Relaxed structures: In0.25Al0.75As0.375P0.625/ZnS0.4375Te0.5625 on GaAs(110)

Each layer is strained to the substrate's lattice, and an alloy is one quasirandom cell.

A superlattice of the two layers (Al24As12In8P20S14Te18Zn32), relaxed in r2SCAN:
128
Lattice="7.9917 0 0 0 11.302 0 0 0 32.5499" pbc="T T T"
As 2.009 4.17 0.987
P 2.018 9.999 0.996
As 5.978 4.022 1.082
In 7.947 5.644 1.234
In 4.039 5.689 1.165
As 5.986 9.871 1.168
Al 0.022 11.222 1.151
Al 3.986 11.266 1.257
As 7.919 1.324 3.136
Al 5.951 2.758 3.15
In 2.004 8.558 3.095
P 4.077 1.321 3.196
In 2.042 2.827 3.184
P 4.086 7.123 3.232
Al 5.996 8.511 3.219
P 7.911 7.125 3.265
As 5.986 4.277 5.107
Al 3.981 5.732 5.147
P 5.987 9.924 5.138
Al 7.98 11.235 5.133
P 2.016 4.381 5.209
Al 0.027 5.714 5.166
P 2.019 10.012 5.182
Al 4.024 11.299 5.16
Al 2.051 2.828 7.019
Al 5.953 2.768 7.04
P 0.013 7.228 6.999
P 3.998 7.229 6.99
Al 5.997 8.518 7.035
As 0.014 1.425 7.061
P 3.995 1.417 7.07
Al 2.012 8.569 7.055
Al 3.987 0.039 9.039
As 2.016 4.199 9.014
P 2.022 9.977 8.984
Al 0.029 11.275 9.044
As 5.985 4.087 9.063
In 4.039 5.78 9.074
In 7.959 5.755 9.07
As 5.988 9.872 9.09
P 4.08 1.299 11.063
As 7.916 1.295 11.099
Al 5.953 2.751 11.088
In 2.007 8.573 11.117
In 2.041 2.808 11.194
P 4.089 7.133 11.21
P 7.91 7.129 11.198
Al 5.996 8.53 11.185
As 5.983 4.281 13.024
Al 4.018 0.024 13.057
Al 0.02 5.724 13.105
Al 3.984 5.747 13.126
P 5.981 9.922 13.127
Al 7.98 11.251 13.122
P 2.014 4.398 13.191
P 2.021 10.027 13.194
P 3.967 1.443 14.946
Al 5.953 2.728 14.906
As 0.027 1.439 15.048
Al 2.035 2.879 15.017
P 0.025 7.176 14.982
P 3.977 7.166 15.033
Al 2.001 8.5 15
Al 5.998 8.455 14.995
Zn 3.991 11.144 16.681
S 1.972 4.249 16.92
Zn 0.143 5.813 16.865
Zn 3.825 5.783 16.919
S 1.992 9.786 16.944
S 6.006 9.789 16.888
Zn 0.021 11.201 16.917
Te 6.001 4.281 17.01
Te 3.958 1.259 18.847
Zn 1.86 2.773 18.764
S 0.041 7.13 18.844
Zn 5.972 8.325 18.772
S 0.081 1.241 18.882
S 3.928 7.124 18.871
Zn 6.18 2.573 18.97
Zn 1.987 8.476 18.956
Zn 3.976 5.826 20.8
Zn 0.006 5.87 20.799
Zn 0.151 11.275 20.841
Te 1.97 4.215 20.935
S 1.944 9.783 20.946
Te 6.007 9.79 20.94
Te 6.009 4.233 20.952
Zn 3.802 11.147 20.98
Te 0.04 1.265 23.13
Te 3.932 1.273 23.146
Zn 5.989 2.824 23.117
Te 0.044 7.066 23.12
Te 3.948 7.082 23.118
Zn 1.971 8.745 23.095
Zn 1.975 2.98 23.268
Zn 6.013 8.6 23.275
S 1.962 4.239 25.235
S 1.964 9.788 25.24
Zn 3.983 10.986 25.219
Te 5.998 4.22 25.288
Zn 0.143 5.685 25.325
Zn 3.818 5.652 25.323
S 6.019 9.799 25.255
Zn 0.01 11.11 25.317
Zn 1.856 2.769 27.045
S 3.929 7.117 27.148
Zn 5.976 8.307 27.069
S 0.073 1.257 27.174
Te 3.95 1.274 27.243
S 0.039 7.121 27.17
Zn 1.982 8.472 27.22
Zn 6.172 2.585 27.297
Zn 3.981 5.801 29.068
Zn 0.01 5.872 29.137
Zn 0.156 11.238 29.104
Te 1.967 4.209 29.215
S 1.942 9.755 29.244
Te 6.017 9.776 29.229
Te 6.019 4.231 29.305
Zn 3.806 11.096 29.342
Te 3.966 7.161 31.322
Te 0.019 1.257 31.396
Te 0.037 7.151 31.415
Te 3.982 1.272 31.502
Zn 1.987 2.932 31.509
Zn 6.009 2.894 31.536
Zn 1.994 8.849 31.494
Zn 6.002 8.697 31.625
